Relaxed point defects in ZnMgSi2P4 (P2221)

Each is one defect in a periodic cell, named by the atoms that it adds and removes. Nearby atoms may have rearranged, and its site needn't be the most stable one. Unless it was free, the lattice is the bulk crystal's, which may come from another functional.

Mg in place of one P atom (Mg9P31Si16Zn8, charge +3), relaxed in r2SCAN+rVV10:
64
Lattice="-11.0289 0 0 -5.5144 10.412 0 -5.5144 0 -11.0221" pbc="T T T"
P -15.318 5.241 -11.016
Mg -21.281 10.369 -11.012
P -12.365 2.524 -10.862
P -6.674 2.349 -10.794
Mg -19.264 6.507 -9.666
Mg -13.732 6.628 -9.704
Si -8.295 1.24 -9.634
Si -13.705 1.299 -9.565
Si -16.45 3.893 -9.63
Si -11.007 3.875 -9.647
Zn -16.523 9.119 -9.638
Zn -11.479 8.705 -9.102
P -15.179 2.525 -8.386
P -9.664 2.547 -8.436
P -17.687 5.184 -8.289
P -12.177 5.265 -8.32
P -17.994 10.394 -8.258
P -7.084 0.046 -8.145
P -9.62 7.818 -8.072
P -15.172 7.871 -8.101
Zn -10.992 1.294 -6.887
Zn -5.514 1.317 -6.851
Mg -8.244 3.885 -6.892
Mg -13.731 3.95 -6.896
Si -16.53 6.531 -6.913
Si -11.012 6.517 -6.861
Si -19.276 9.161 -6.877
Si -13.831 9.121 -6.804
P -17.884 7.858 -5.692
P -12.353 7.872 -5.649
P -9.559 0.013 -5.476
P -4.048 0 -5.548
P -15.368 5.214 -5.508
P -9.833 5.204 -5.516
P -12.356 2.551 -5.379
P -6.848 2.563 -5.324
Si -2.807 1.31 -4.221
Si -11.008 3.895 -4.168
Zn -16.552 9.117 -4.183
Si -8.252 1.266 -4.147
Si -5.499 3.896 -4.103
Mg -13.728 6.481 -4.13
Mg -8.253 6.53 -4.139
Zn -10.977 9.118 -4.137
P -4.148 2.549 -2.915
P -9.625 2.597 -2.94
P -7.087 10.388 -2.876
P -6.975 0.022 -2.772
P -12.172 5.158 -2.717
P -6.664 5.246 -2.732
P -15.193 7.899 -2.632
P -9.66 7.864 -2.581
Zn -11.462 1.698 -1.881
Si -13.676 9.085 -1.481
Zn -5.495 1.296 -1.387
Mg -8.231 3.909 -1.356
Si -11.003 6.527 -1.377
Si -5.428 6.522 -1.381
Si -8.291 9.183 -1.39
Mg -2.695 3.793 -1.32
P -12.354 7.879 -0.165
P -6.668 8.079 -0.215
P -4.026 0.002 -0.002
P -4.293 5.167 -0.004

Mg in place of one P atom (Mg9P31Si16Zn8, charge +5), relaxed in r2SCAN+rVV10:
64
Lattice="-11.0289 0 0 -5.5144 10.412 0 -5.5144 0 -11.0221" pbc="T T T"
P -9.561 0.033 -10.984
P -9.904 5.244 -11.003
P -20.588 10.386 -10.967
P -6.827 2.518 -10.765
P -12.509 2.658 -10.754
Mg -19.354 6.583 -9.693
Si -13.786 1.209 -9.606
Si -11.037 3.932 -9.606
Mg -13.706 6.555 -9.579
Zn -11.077 9.102 -9.611
Zn -16.534 9.178 -9.587
Si -8.333 1.227 -9.547
Si -16.688 3.532 -9.174
P -9.689 2.583 -8.409
P -17.597 5.334 -8.39
P -12.486 0.022 -8.232
P -15.104 2.419 -8.232
P -12.176 5.241 -8.219
P -12.517 10.404 -8.218
P -15.194 7.871 -8.129
P -9.675 7.905 -8.085
Zn -11.026 1.336 -6.865
Mg -8.252 3.979 -6.946
Si -16.499 6.593 -6.851
Si -11.028 6.603 -6.864
Si -13.8 9.13 -6.869
Si -19.274 9.155 -6.883
Mg -13.719 3.933 -6.84
Zn -5.606 1.23 -6.743
P -17.867 7.903 -5.665
P -12.391 7.889 -5.614
P -9.574 0.003 -5.523
P -3.964 0.035 -5.48
P -15.332 5.229 -5.537
P -9.844 5.251 -5.534
P -12.378 2.563 -5.311
P -6.887 2.63 -5.325
Si -8.287 1.259 -4.197
Si -10.999 3.92 -4.208
Mg -8.252 6.534 -4.19
Zn -11.113 9.281 -4.198
Si -2.756 1.336 -4.076
Si -5.465 3.965 -4.144
Mg -13.811 6.521 -4.081
Zn -16.54 9.14 -4.12
P -9.769 2.51 -2.935
P -4.174 2.61 -2.878
P -6.668 5.286 -2.786
P -1.496 0.024 -2.747
P -7.023 0.119 -2.714
P -9.594 8.031 -2.715
P -12.052 5.175 -2.592
P -15.199 7.899 -2.579
Mg -7.503 3.127 -2.061
Si -11.184 7.005 -1.718
Si -5.527 6.577 -1.363
Si -13.827 9.215 -1.39
Zn -11.049 1.141 -1.337
Zn -5.478 1.361 -1.259
Mg -2.811 3.907 -1.269
Si -8.266 9.237 -1.348
Mg -10.418 3.936 -0.957
P -6.923 7.879 -0.172
P -12.36 7.975 -0.164

Mg in place of one P atom (Mg9P31Si16Zn8, charge -1), loosely relaxed in r2SCAN+rVV10:
64
Lattice="-11.0289 0 0 -5.5144 10.412 0 -5.5144 0 -11.0221" pbc="T T T"
P -14.935 0.025 -10.99
P -9.82 5.213 -11.012
P -14.997 10.398 -11.01
P -12.251 2.515 -10.947
P -6.762 2.618 -10.697
Si -11.017 3.875 -9.658
Mg -13.758 6.482 -9.655
Mg -19.362 6.688 -9.701
Si -13.547 1.308 -9.578
Si -8.251 1.286 -9.603
Zn -16.447 9.053 -9.644
Zn -11.026 9.144 -9.636
Si -16.403 4.183 -9.435
Mg -16.019 1.661 -9.12
P -9.697 2.524 -8.417
P -17.84 5.424 -8.266
P -17.929 10.273 -8.261
P -6.989 0.046 -8.181
P -12.323 5.02 -8.236
P -15.15 7.809 -8.065
P -9.765 7.864 -8.07
Mg -14.402 3.356 -7.401
Zn -11.043 1.249 -6.867
Mg -8.246 3.896 -6.928
Si -11.13 6.45 -6.914
Si -13.776 9.114 -6.864
Si -8.276 9.113 -6.873
Si -16.576 6.557 -6.843
Zn -5.417 1.47 -6.662
P -15.378 5.06 -5.656
P -12.39 7.839 -5.648
P -17.889 7.897 -5.606
P -9.523 0.004 -5.495
P -12.502 2.568 -5.492
P -9.89 5.183 -5.541
P -9.502 10.375 -5.46
P -6.934 2.576 -5.266
Si -11.112 3.85 -4.22
Mg -13.858 6.424 -4.225
Zn -11.036 9.129 -4.163
Si -13.747 1.279 -4.143
Si -8.311 1.292 -4.089
Si -5.508 3.878 -4.123
Mg -8.292 6.493 -4.146
Zn -16.542 9.172 -4.102
P -4.123 2.545 -2.921
P -9.758 2.564 -2.928
P -7.007 0.011 -2.771
P -12.218 5.208 -2.8
P -1.456 0.049 -2.705
P -6.672 5.211 -2.738
P -15.186 7.845 -2.627
P -9.664 7.913 -2.641
Si -11.02 6.58 -1.467
Zn -5.421 1.256 -1.418
Si -5.489 6.534 -1.372
Si -13.764 9.128 -1.421
Si -8.24 9.142 -1.384
Zn -10.998 1.322 -1.31
Mg -13.717 3.86 -1.338
Mg -8.3 3.868 -1.346
P -12.339 7.902 -0.22
P -6.828 7.881 -0.152
P -9.891 5.301 -0.068

Mg in place of one P atom (Mg9P31Si16Zn8, charge +2, atomic moments summing to 0.5 μB), loosely relaxed in r2SCAN+rVV10:
64
Lattice="-11.0289 0 0 -5.5144 10.412 0 -5.5144 0 -11.0221" pbc="T T T"
P -9.504 0.019 -10.965
P -9.879 5.227 -11.013
P -20.588 10.393 -10.968
P -12.503 2.631 -10.778
P -6.806 2.582 -10.775
Mg -14.123 6.314 -9.895
Si -13.821 1.25 -9.571
Si -8.279 1.311 -9.579
Si -11.067 3.946 -9.619
Mg -19.303 6.549 -9.631
Zn -11.107 9.105 -9.618
Zn -16.549 9.18 -9.581
Si -16.439 3.822 -9.469
P -9.727 2.588 -8.412
P -15.192 2.448 -8.267
P -17.652 5.254 -8.266
P -12.297 5.313 -8.347
P -12.516 0.022 -8.219
P -7.018 0.022 -8.222
P -15.191 7.834 -8.155
P -9.698 7.903 -8.089
Zn -11.058 1.341 -6.858
Mg -13.74 3.917 -6.891
Mg -8.266 3.925 -6.912
Si -16.526 6.589 -6.863
Si -11.1 6.596 -6.915
Si -13.806 9.125 -6.91
Si -19.305 9.163 -6.86
Zn -5.559 1.245 -6.78
P -17.885 7.902 -5.652
P -9.895 5.248 -5.572
P -12.407 7.909 -5.633
P -3.996 0.031 -5.469
P -15.313 5.259 -5.517
P -15.102 10.406 -5.533
P -12.394 2.591 -5.293
P -6.884 2.595 -5.303
Si -8.302 1.238 -4.175
Si -11.024 3.951 -4.16
Si -5.468 3.983 -4.152
Mg -8.328 6.571 -4.17
Zn -11.075 9.241 -4.162
Si -2.772 1.317 -4.085
Zn -16.557 9.151 -4.102
Mg -13.753 6.53 -4.035
P -9.746 2.541 -2.92
P -4.181 2.618 -2.872
P -6.709 5.278 -2.776
P -7.036 0.087 -2.704
P -1.478 0.054 -2.728
P -9.667 8.044 -2.67
P -12.047 5.235 -2.603
P -15.215 7.895 -2.552
Mg -7.384 3.005 -2.139
Si -10.875 6.763 -1.352
Si -8.25 9.195 -1.376
Zn -11.06 1.236 -1.302
Mg -2.73 3.915 -1.307
Si -5.548 6.568 -1.335
Si -13.796 9.166 -1.341
Zn -5.434 1.309 -1.231
Mg -10.076 4.174 -0.95
P -6.977 7.824 -0.116
P -12.343 7.924 -0.119

Mg in place of one Si atom (Mg9P32Si15Zn8, charge -2), relaxed in r2SCAN+rVV10:
64
Lattice="-11.0289 0 0 -5.5144 10.412 0 -5.5144 0 -11.0221" pbc="T T T"
P -15.001 0.002 -11.016
P -9.855 5.222 -11.018
P -6.965 2.414 -10.933
P -12.367 2.513 -10.844
Si -8.321 1.231 -9.719
Si -11.025 3.872 -9.65
Mg -13.792 6.574 -9.683
Si -13.736 1.228 -9.574
Mg -16.548 3.896 -9.641
Mg -19.316 6.574 -9.613
Zn -16.538 9.008 -9.649
Zn -11.03 9.194 -9.648
P -15.086 2.422 -8.36
P -9.686 2.524 -8.448
P -7.053 0.01 -8.28
P -12.203 5.227 -8.289
P -17.969 10.32 -8.271
P -17.803 5.356 -8.153
P -9.717 7.918 -8.083
P -15.194 7.831 -8.048
Zn -11.025 1.265 -6.906
Zn -5.49 1.265 -6.92
Mg -13.789 3.872 -6.911
Mg -8.267 3.896 -6.917
Si -11.037 6.542 -6.89
Si -19.286 9.144 -6.866
Si -13.79 9.141 -6.892
Si -16.61 6.563 -6.828
P -12.383 7.878 -5.666
P -17.885 7.926 -5.596
P -9.527 0.01 -5.505
P -4.013 0.009 -5.512
P -15.377 5.202 -5.514
P -9.866 5.187 -5.519
P -12.37 2.535 -5.356
P -6.859 2.536 -5.365
Zn -11.033 9.167 -4.17
Si -8.268 1.289 -4.135
Si -2.757 1.278 -4.137
Si -11.034 3.869 -4.132
Si -5.504 3.868 -4.145
Mg -13.789 6.508 -4.136
Mg -8.275 6.506 -4.134
Zn -16.539 9.17 -4.114
P -9.688 2.533 -2.91
P -4.176 2.535 -2.917
P -7.011 0.006 -2.77
P -1.502 0.006 -2.763
P -12.193 5.2 -2.762
P -6.671 5.187 -2.753
P -9.7 7.918 -2.677
P -15.194 7.878 -2.608
Zn -11.05 1.258 -1.357
Zn -5.506 1.257 -1.368
Mg -8.279 3.888 -1.355
Mg -2.752 3.865 -1.363
Si -5.511 6.546 -1.385
Si -10.968 6.557 -1.437
Si -13.772 9.135 -1.385
Si -8.282 9.128 -1.417
P -12.38 7.834 -0.211
P -6.833 7.918 -0.181
P -9.773 5.344 -0.12
P -9.587 10.315 -0.005

Mg in place of one Si atom (Mg9P32Si15Zn8, charge -1, atomic moments summing to 0.5 μB), relaxed in r2SCAN+rVV10:
64
Lattice="-11.0289 0 0 -5.5144 10.412 0 -5.5144 0 -11.0221" pbc="T T T"
P -7.001 2.346 -10.993
P -9.849 5.228 -11.006
P -20.507 10.401 -11.004
P -12.367 2.518 -10.844
Si -8.335 1.197 -9.689
Mg -16.572 3.89 -9.668
Mg -13.778 6.562 -9.68
Si -13.729 1.23 -9.575
Si -11.025 3.874 -9.649
Mg -19.329 6.613 -9.63
Zn -16.552 9.016 -9.641
Zn -11.03 9.18 -9.644
P -15.127 2.407 -8.387
P -9.68 2.529 -8.447
P -12.201 5.218 -8.278
P -17.972 10.33 -8.26
P -12.558 10.409 -8.268
P -17.84 5.38 -8.15
P -15.19 7.834 -8.064
P -9.72 7.925 -8.07
Zn -11.016 1.263 -6.901
Zn -5.486 1.253 -6.902
Mg -13.807 3.856 -6.93
Mg -8.27 3.884 -6.901
Si -11.039 6.543 -6.883
Si -19.28 9.145 -6.859
Si -13.788 9.131 -6.888
Si -16.58 6.563 -6.834
P -12.382 7.88 -5.655
P -17.883 7.919 -5.589
P -9.521 0.011 -5.503
P -4.004 0.006 -5.5
P -15.373 5.192 -5.519
P -9.868 5.19 -5.516
P -12.371 2.538 -5.367
P -6.851 2.533 -5.365
Zn -11.032 9.17 -4.167
Si -8.26 1.294 -4.134
Si -2.759 1.299 -4.141
Si -11.04 3.872 -4.138
Si -5.51 3.872 -4.145
Mg -13.792 6.507 -4.141
Mg -8.274 6.5 -4.13
Zn -16.516 9.172 -4.107
P -9.683 2.546 -2.913
P -4.181 2.542 -2.915
P -7.011 0.009 -2.771
P -1.504 0.02 -2.759
P -12.19 5.207 -2.766
P -6.67 5.191 -2.75
P -9.688 7.928 -2.68
P -15.193 7.876 -2.604
Zn -10.971 1.24 -1.371
Zn -5.515 1.266 -1.373
Mg -2.766 3.897 -1.378
Si -5.507 6.542 -1.38
Si -10.965 6.568 -1.447
Si -13.765 9.135 -1.391
Si -8.283 9.131 -1.4
Mg -8.273 3.901 -1.345
P -12.37 7.843 -0.219
P -6.833 7.914 -0.18
P -9.792 5.346 -0.113
P -9.606 10.317 -0.009

Zn in place of one P atom (Mg8P31Si16Zn9, charge +1), relaxed in r2SCAN+rVV10:
64
Lattice="-11.0289 0 0 -5.5144 10.412 0 -5.5144 0 -11.0221" pbc="T T T"
Zn -15.884 5.215 -11.017
P -20.583 10.411 -11.012
P -12.399 2.537 -10.814
P -6.849 2.488 -10.801
Mg -19.258 6.526 -9.695
Mg -13.725 6.538 -9.656
Zn -16.546 9.128 -9.658
Si -13.769 1.207 -9.604
Si -8.294 1.236 -9.623
Si -11.01 3.866 -9.635
Zn -11.045 9.112 -9.643
Si -16.444 3.603 -9.483
P -9.684 2.528 -8.413
P -15.14 2.353 -8.258
P -17.626 5.176 -8.347
P -12.199 5.186 -8.269
P -18.002 10.374 -8.25
P -12.542 10.369 -8.26
P -15.209 7.826 -8.145
P -9.668 7.848 -8.128
Zn -11.037 1.289 -6.877
Mg -13.774 3.878 -6.857
Mg -8.25 3.91 -6.928
Si -16.534 6.506 -6.901
Si -11.031 6.544 -6.899
Si -19.293 9.12 -6.896
Si -13.804 9.11 -6.898
Zn -5.571 1.184 -6.818
P -17.872 7.857 -5.699
P -12.388 7.861 -5.673
P -9.551 0.002 -5.515
P -3.985 -0.001 -5.513
P -15.374 5.196 -5.5
P -9.855 5.208 -5.533
P -6.872 2.546 -5.35
P -12.356 2.556 -5.323
Mg -8.267 6.536 -4.171
Zn -16.548 9.127 -4.153
Zn -11.087 9.223 -4.21
Si -8.294 1.306 -4.126
Si -2.751 1.292 -4.128
Si -11.017 3.91 -4.125
Si -5.515 3.866 -4.127
Mg -13.777 6.503 -4.107
P -9.7 2.583 -2.875
P -4.156 2.558 -2.894
P -7.03 0.042 -2.767
P -1.461 0.033 -2.773
P -6.69 5.227 -2.762
P -9.634 8.05 -2.76
P -12.12 5.245 -2.691
P -15.203 7.882 -2.61
Si -10.951 6.812 -1.536
Zn -11.04 1.282 -1.363
Zn -5.527 1.295 -1.378
Mg -8.211 3.874 -1.365
Si -5.504 6.546 -1.393
Si -13.817 9.184 -1.404
Si -8.256 9.2 -1.422
Mg -13.74 3.889 -1.339
P -12.371 7.943 -0.221
P -6.89 7.872 -0.208
P -4.348 5.205 -0.007
P -9.543 10.411 -0.009

Zn in place of one P atom (Mg8P31Si16Zn9, charge +3), relaxed in r2SCAN+rVV10:
64
Lattice="-11.0289 0 0 -5.5144 10.412 0 -5.5144 0 -11.0221" pbc="T T T"
P -15.332 5.245 -11.002
Zn -20.57 10.395 -11.008
P -12.374 2.543 -10.858
P -6.757 2.455 -10.799
Mg -19.295 6.521 -9.664
Mg -13.743 6.609 -9.667
Zn -16.531 9.139 -9.654
Si -8.284 1.259 -9.631
Si -16.5 3.926 -9.631
Si -10.999 3.89 -9.645
Si -13.679 1.439 -9.439
Zn -11.32 8.915 -9.35
P -9.681 2.542 -8.434
P -15.243 2.568 -8.346
P -17.717 5.211 -8.277
P -12.183 5.241 -8.304
P -18.018 10.4 -8.254
P -7.063 0.04 -8.181
P -15.197 7.881 -8.107
P -9.654 7.863 -8.105
Zn -10.989 1.296 -6.876
Mg -8.267 3.889 -6.891
Mg -13.73 3.954 -6.864
Si -11.025 6.533 -6.879
Si -16.553 6.551 -6.91
Si -19.307 9.158 -6.876
Zn -5.545 1.296 -6.829
Si -13.82 9.126 -6.842
P -17.912 7.865 -5.689
P -12.364 7.88 -5.661
P -4.043 0.012 -5.528
P -15.402 5.211 -5.513
P -9.853 5.203 -5.515
P -15.071 10.411 -5.492
P -12.365 2.538 -5.364
P -6.88 2.553 -5.327
Si -2.791 1.299 -4.18
Mg -13.728 6.464 -4.165
Zn -16.576 9.125 -4.197
Si -8.278 1.262 -4.144
Si -11.022 3.88 -4.149
Si -5.522 3.874 -4.113
Mg -8.274 6.526 -4.138
Zn -10.977 9.111 -4.144
P -9.657 2.55 -2.91
P -4.17 2.541 -2.913
P -6.992 0.016 -2.77
P -7.061 10.384 -2.839
P -12.182 5.173 -2.727
P -6.695 5.212 -2.748
P -15.245 7.844 -2.674
P -9.677 7.868 -2.58
Zn -11.316 1.497 -1.653
Si -13.673 8.973 -1.592
Zn -5.493 1.278 -1.372
Mg -2.713 3.815 -1.355
Mg -8.27 3.902 -1.36
Si -11.005 6.518 -1.381
Si -5.478 6.491 -1.388
Si -8.278 9.163 -1.391
P -12.37 7.872 -0.175
P -6.753 7.97 -0.215
P -4.014 0 0
P -4.305 5.174 -0.016

Zn in place of one P atom (Mg8P31Si16Zn9, charge -1), loosely relaxed in r2SCAN+rVV10:
64
Lattice="-11.0289 0 0 -5.5144 10.412 0 -5.5144 0 -11.0221" pbc="T T T"
P -14.989 10.392 -11.004
P -12.302 2.477 -10.933
P -17.663 2.512 -10.622
Si -13.716 1.22 -9.709
Si -11.033 3.835 -9.666
Mg -13.769 6.517 -9.657
Mg -19.391 6.669 -9.726
Zn -16.499 9.083 -9.651
Si -8.22 1.264 -9.587
Zn -11.033 9.17 -9.643
Si -16.443 4.223 -9.502
Zn -15.605 2.216 -8.782
P -9.691 2.511 -8.42
P -12.303 5.056 -8.261
P -17.855 5.421 -8.276
P -18.016 10.323 -8.299
P -12.504 10.41 -8.185
P -15.187 7.826 -8.076
P -9.77 7.859 -8.088
Mg -14.174 3.594 -7.114
Zn -11.063 1.238 -6.899
Mg -8.243 3.881 -6.925
Si -11.116 6.463 -6.913
Si -16.608 6.581 -6.857
Si -13.792 9.107 -6.871
Si -8.306 9.127 -6.897
Zn -5.49 1.363 -6.785
P -12.403 7.821 -5.652
P -15.433 5.132 -5.588
P -17.92 7.916 -5.628
P -9.887 5.177 -5.544
P -15.055 10.409 -5.508
P -9.538 10.397 -5.495
P -12.465 2.543 -5.442
P -6.899 2.546 -5.299
Si -11.085 3.851 -4.194
Mg -13.829 6.411 -4.191
Mg -8.297 6.497 -4.153
Zn -11.044 9.133 -4.185
Si -8.301 1.279 -4.117
Si -2.749 1.262 -4.142
Si -5.53 3.865 -4.105
Zn -16.55 9.161 -4.119
P -9.741 2.541 -2.934
P -4.119 2.552 -2.906
P -12.217 5.17 -2.767
P -12.52 10.41 -2.792
P -1.472 0.036 -2.726
P -6.708 5.192 -2.736
P -15.203 7.815 -2.656
P -9.674 7.918 -2.658
Si -11.02 6.584 -1.477
Si -13.772 9.094 -1.461
Zn -5.438 1.247 -1.412
Si -5.497 6.506 -1.386
Si -8.243 9.129 -1.391
Zn -10.99 1.28 -1.334
Mg -13.644 3.768 -1.259
Mg -8.311 3.844 -1.337
P -12.351 7.886 -0.235
P -6.827 7.868 -0.166
P -9.872 5.322 -0.083
P -14.992 10.343 -0.055
P -4.315 5.159 -0.009

Zn in place of one P atom (Mg8P31Si16Zn9, charge -3), loosely relaxed in r2SCAN+rVV10:
64
Lattice="-11.0289 0 0 -5.5144 10.412 0 -5.5144 0 -11.0221" pbc="T T T"
P -9.879 5.251 -10.988
P -15.004 10.39 -11.001
P -12.285 2.493 -10.919
P -6.905 2.605 -10.871
Mg -19.369 6.681 -9.665
Si -13.661 1.267 -9.619
Si -8.244 1.305 -9.63
Si -11.046 3.858 -9.64
Si -16.561 3.991 -9.629
Mg -13.78 6.442 -9.64
Zn -16.474 9.048 -9.64
Zn -10.997 9.245 -9.619
Zn -15.393 2.322 -8.636
P -9.682 2.55 -8.421
P -17.828 5.33 -8.316
P -17.917 10.335 -8.288
P -6.971 0.081 -8.211
P -12.285 5.063 -8.207
P -15.16 7.792 -8.078
P -9.727 7.942 -8.057
Mg -14.004 3.593 -6.954
Zn -11.01 1.26 -6.887
Mg -8.255 3.901 -6.908
Si -16.581 6.512 -6.899
Si -11.063 6.502 -6.929
Si -19.275 9.177 -6.905
Si -13.788 9.154 -6.929
Zn -5.417 1.422 -6.765
P -17.883 7.888 -5.668
P -12.38 7.873 -5.699
P -9.513 0.007 -5.497
P -3.959 0.005 -5.475
P -15.408 5.154 -5.548
P -9.875 5.196 -5.522
P -12.375 2.538 -5.355
P -6.903 2.557 -5.293
Mg -13.818 6.5 -4.22
Mg -8.285 6.53 -4.159
Zn -11.007 9.125 -4.197
Si -13.739 1.267 -4.106
Si -8.28 1.286 -4.088
Si -11.037 3.872 -4.125
Si -5.533 3.885 -4.104
Zn -16.54 9.146 -4.135
P -9.695 2.538 -2.878
P -4.149 2.549 -2.922
P -12.219 5.248 -2.793
P -12.488 10.392 -2.797
P -1.442 0.016 -2.706
P -6.721 5.218 -2.725
P -15.206 7.825 -2.638
P -9.665 7.913 -2.632
Si -13.763 9.104 -1.453
Zn -5.442 1.25 -1.398
Mg -2.79 3.944 -1.378
Si -11.016 6.577 -1.446
Si -5.535 6.557 -1.367
Si -8.24 9.129 -1.372
Zn -10.992 1.293 -1.267
Mg -8.296 3.856 -1.305
P -12.353 7.882 -0.22
P -9.907 5.265 -0.052
P -6.846 7.892 -0.11
P -14.926 10.394 -0.003

Zn in place of one P atom (Mg8P31Si16Zn9, charge +2, atomic moments summing to 0.5 μB), relaxed in r2SCAN+rVV10:
64
Lattice="-11.0289 0 0 -5.5144 10.412 0 -5.5144 0 -11.0221" pbc="T T T"
P -15.342 5.235 -11.001
Zn -20.375 10.387 -11.004
P -12.381 2.537 -10.825
P -6.764 2.464 -10.795
Mg -19.296 6.535 -9.685
Mg -13.753 6.607 -9.673
Zn -16.554 9.149 -9.661
Si -8.287 1.263 -9.63
Si -16.502 3.92 -9.608
Si -11.008 3.889 -9.649
Si -13.755 1.419 -9.442
Zn -11.312 8.932 -9.371
P -9.678 2.55 -8.431
P -15.228 2.628 -8.288
P -17.732 5.228 -8.283
P -12.179 5.255 -8.307
P -12.498 0.013 -8.241
P -7.061 0.043 -8.185
P -15.205 7.887 -8.109
P -9.646 7.879 -8.112
Zn -10.997 1.296 -6.874
Mg -8.262 3.892 -6.892
Si -11.014 6.54 -6.892
Si -16.557 6.551 -6.909
Si -19.292 9.172 -6.883
Zn -5.539 1.307 -6.833
Mg -13.718 3.983 -6.846
Si -13.82 9.131 -6.845
P -17.914 7.867 -5.692
P -12.363 7.87 -5.675
P -9.557 0.002 -5.492
P -4.04 0.008 -5.528
P -15.413 5.208 -5.514
P -9.85 5.204 -5.516
P -12.361 2.548 -5.35
P -6.884 2.553 -5.326
Si -2.792 1.297 -4.175
Mg -13.717 6.432 -4.183
Zn -16.569 9.113 -4.19
Zn -10.991 9.116 -4.152
Si -8.265 1.248 -4.138
Si -11.008 3.874 -4.136
Si -5.525 3.872 -4.114
Mg -8.269 6.524 -4.136
P -9.648 2.534 -2.902
P -4.18 2.532 -2.907
P -12.504 10.396 -2.785
P -7.061 10.382 -2.836
P -12.172 5.163 -2.723
P -6.707 5.195 -2.742
P -15.231 7.782 -2.733
P -9.674 7.865 -2.586
Zn -11.315 1.488 -1.638
Si -13.752 8.988 -1.584
Zn -5.532 1.266 -1.365
Mg -2.721 3.818 -1.351
Si -11.009 6.525 -1.375
Si -5.48 6.498 -1.411
Si -8.281 9.159 -1.391
Mg -8.266 3.884 -1.339
P -12.377 7.877 -0.199
P -6.759 7.96 -0.22
P -4.012 0.004 -0.002
P -4.316 5.181 -0.021

Zn in place of one P atom (Mg8P31Si16Zn9, charge -2, atomic moments summing to 0.3 μB), loosely relaxed in r2SCAN+rVV10:
64
Lattice="-11.0289 0 0 -5.5144 10.412 0 -5.5144 0 -11.0221" pbc="T T T"
P -9.866 5.235 -10.994
P -15.006 10.397 -11.004
P -12.283 2.496 -10.912
P -6.885 2.597 -10.853
Mg -19.358 6.674 -9.68
Si -13.669 1.264 -9.63
Si -8.236 1.297 -9.629
Si -11.037 3.859 -9.642
Si -16.563 4.013 -9.626
Mg -13.778 6.463 -9.648
Zn -16.475 9.065 -9.645
Zn -11.008 9.222 -9.636
Zn -15.395 2.343 -8.632
P -9.682 2.533 -8.422
P -17.814 5.348 -8.308
P -17.944 10.329 -8.287
P -6.959 0.075 -8.208
P -12.274 5.084 -8.215
P -15.157 7.815 -8.08
P -9.732 7.917 -8.073
Zn -11.016 1.244 -6.891
Mg -13.992 3.614 -6.944
Mg -8.245 3.898 -6.922
Si -16.576 6.536 -6.893
Si -11.065 6.505 -6.909
Si -19.284 9.159 -6.892
Si -13.767 9.153 -6.913
Zn -5.423 1.423 -6.762
P -17.887 7.888 -5.657
P -12.379 7.871 -5.681
P -15.408 5.156 -5.553
P -9.863 5.193 -5.527
P -15.029 10.411 -5.501
P -9.49 10.406 -5.475
P -12.37 2.525 -5.361
P -6.907 2.56 -5.299
Mg -13.814 6.488 -4.206
Zn -11.017 9.139 -4.181
Si -13.746 1.262 -4.115
Si -8.287 1.289 -4.099
Si -11.033 3.868 -4.141
Si -5.536 3.881 -4.112
Mg -8.278 6.521 -4.148
Zn -16.542 9.15 -4.132
P -9.711 2.534 -2.882
P -4.151 2.543 -2.93
P -12.206 5.226 -2.789
P -12.503 10.409 -2.784
P -1.454 0.017 -2.709
P -6.708 5.205 -2.719
P -15.203 7.833 -2.634
P -9.668 7.915 -2.635
Zn -5.441 1.258 -1.396
Mg -2.775 3.916 -1.375
Si -5.521 6.548 -1.367
Si -11.013 6.58 -1.444
Si -13.773 9.12 -1.438
Si -8.247 9.135 -1.373
Zn -11.007 1.29 -1.278
Mg -8.3 3.854 -1.305
P -12.35 7.895 -0.22
P -9.907 5.272 -0.051
P -6.846 7.886 -0.13
P -14.949 10.399 -0.005

Zn in place of one Si atom (Mg8P32Si15Zn9, charge -2), relaxed in r2SCAN+rVV10:
64
Lattice="-11.0289 0 0 -5.5144 10.412 0 -5.5144 0 -11.0221" pbc="T T T"
P -15.016 0.002 -11.016
P -9.851 5.216 -11.02
P -6.903 2.477 -10.882
P -12.376 2.524 -10.848
Si -8.288 1.259 -9.71
Mg -13.813 6.548 -9.684
Si -13.767 1.256 -9.584
Zn -16.537 3.885 -9.65
Si -11.026 3.874 -9.649
Mg -19.29 6.541 -9.607
Zn -16.542 9.05 -9.648
Zn -11.03 9.168 -9.647
P -15.149 2.484 -8.414
P -9.681 2.53 -8.445
P -7.039 0.008 -8.279
P -12.207 5.221 -8.284
P -17.994 10.355 -8.268
P -17.736 5.28 -8.217
P -15.198 7.844 -8.063
P -9.702 7.897 -8.089
Zn -11.023 1.273 -6.904
Zn -5.481 1.285 -6.936
Mg -13.804 3.859 -6.92
Mg -8.249 3.909 -6.927
Si -16.601 6.538 -6.865
Si -11.037 6.539 -6.891
Si -19.288 9.142 -6.872
Si -13.786 9.141 -6.897
P -12.379 7.88 -5.668
P -17.884 7.904 -5.625
P -9.525 0.009 -5.509
P -4.02 0.007 -5.515
P -15.373 5.204 -5.514
P -9.862 5.188 -5.521
P -12.375 2.535 -5.355
P -6.857 2.536 -5.365
Zn -11.029 9.157 -4.151
Si -8.268 1.29 -4.136
Si -2.759 1.272 -4.137
Si -11.033 3.869 -4.133
Si -5.504 3.87 -4.146
Mg -13.787 6.513 -4.136
Mg -8.275 6.513 -4.135
Zn -16.542 9.162 -4.126
P -9.688 2.534 -2.91
P -4.174 2.535 -2.917
P -7.015 0.005 -2.764
P -1.499 0.006 -2.76
P -12.195 5.201 -2.762
P -6.674 5.19 -2.754
P -15.197 7.878 -2.605
P -9.698 7.896 -2.647
Zn -5.514 1.266 -1.368
Mg -8.294 3.904 -1.35
Mg -2.74 3.853 -1.354
Si -10.977 6.534 -1.402
Si -5.51 6.542 -1.382
Si -13.777 9.136 -1.378
Si -8.281 9.131 -1.408
Zn -11.057 1.278 -1.345
P -12.38 7.844 -0.195
P -6.847 7.899 -0.176
P -9.83 5.278 -0.06
P -9.568 10.35 -0.005
